Relaxed crystal structures

Cr5Si3 (I4/mcm), relaxed in PBE:
{"group": "I4/mcm", "cell": {"a": 9.07, "c": 4.58}, "sites": [["Cr", "4b", 0, 0.5, 0.25], ["Cr", "16k", 0.0761, 0.2281, 0], ["Si", "4a", 0, 0, 0.25], ["Si", "8h", 0.1674, 0.6674, 0]]}

CrSiB (Cmcm), relaxed in PBE:
{"group": "Cmcm", "cell": {"a": 2.97, "b": 12.655, "c": 3.06}, "sites": [["Cr", "4c", 0, 0.3998, 0.25], ["Si", "4c", 0, 0.1996, 0.25], ["B", "4c", 0, 0.0325, 0.25]]}

V5Si3B (P63/mcm), relaxed in PBE:
{"group": "P6_3/mcm", "cell": {"a": 7.206, "c": 4.839}, "sites": [["V", "4d", "1/3", "2/3", 0], ["V", "6g", 0.247, 0, 0.25], ["Si", "6g", 0.598, 0, 0.25], ["B", "2b", 0, 0, 0]]}

V2Cr2Si3B2 (Cmmm), relaxed in PBE:
{"group": "Cmmm", "cell": {"a": 2.96, "b": 21.249, "c": 3.08}, "sites": [["Si", "2a", 0, 0, 0], ["Cr", "4j", 0, 0.4346, 0.5], ["Si", "4i", 0, 0.1248, 0], ["V", "4j", 0, 0.3052, 0.5], ["B", "4i", 0, 0.2279, 0]]}

CrSi (Pm-3m), no spin, relaxed in PBE:
{"group": "Pm-3m", "cell": {"a": 2.87}, "sites": [["Cr", "1a", 0, 0, 0], ["Si", "1b", 0.5, 0.5, 0.5]]}

MnSiB (Pmn21), relaxed in PBE:
{"group": "Pmn2_1", "cell": {"a": 3.203, "b": 4.166, "c": 4.712}, "sites": [["Mn", "2a", 0, 0.1422, 0.25], ["Si", "2a", 0, 0.6369, 0.0415], ["B", "2a", 0, 0.6863, 0.4896]]}

MnSiB (Pmn21), no spin, relaxed in PBE:
{"group": "Pmn2_1", "cell": {"a": 3.089, "b": 4.184, "c": 4.856}, "sites": [["Mn", "2a", 0, 0.1491, 0.25], ["Si", "2a", 0, 0.6426, 0.051], ["B", "2a", 0, 0.687, 0.4822]]}

Cr5Si3B (P63/mcm), relaxed in PBE:
{"group": "P6_3/mcm", "cell": {"a": 7.008, "c": 4.708}, "sites": [["Cr", "4d", "1/3", "2/3", 0], ["Cr", "6g", 0.2456, 0, 0.25], ["Si", "6g", 0.599, 0, 0.25], ["B", "2b", 0, 0, 0]]}

Cr5Si3B (P63/mcm), no spin, relaxed in PBE:
{"group": "P6_3/mcm", "cell": {"a": 7.003, "c": 4.683}, "sites": [["Cr", "4d", "1/3", "2/3", 0], ["Cr", "6g", 0.2452, 0, 0.25], ["Si", "6g", 0.5996, 0, 0.25], ["B", "2b", 0, 0, 0]]}

MnSiB (Cmcm), relaxed in PBE:
{"group": "Cmcm", "cell": {"a": 3.047, "b": 12.385, "c": 3.059}, "sites": [["Mn", "4c", 0, 0.3991, 0.25], ["Si", "4c", 0, 0.1996, 0.25], ["B", "4c", 0, 0.0328, 0.25]]}

MnSiB (Cmcm), no spin, relaxed in PBE:
{"group": "Cmcm", "cell": {"a": 2.87, "b": 12.539, "c": 3.123}, "sites": [["Mn", "4c", 0, 0.3976, 0.25], ["Si", "4c", 0, 0.1983, 0.25], ["B", "4c", 0, 0.031, 0.25]]}

V2CrSi3B3 (Cmcm), relaxed in PBE:
{"group": "Cmcm", "cell": {"a": 3.079, "b": 38.158, "c": 3.045}, "sites": [["V", "4c", 0, 0.4659, 0.25], ["V", "4c", 0, 0.5993, 0.25], ["Cr", "4c", 0, 0.7994, 0.25], ["Si", "4c", 0, 0.8655, 0.25], ["Si", "4c", 0, 0.6683, 0.25], ["Si", "4c", 0, 0.7328, 0.25], ["B", "4c", 0, 0.0111, 0.25], ["B", "4c", 0, 0.0566, 0.25], ["B", "4c", 0, 0.9209, 0.25]]}
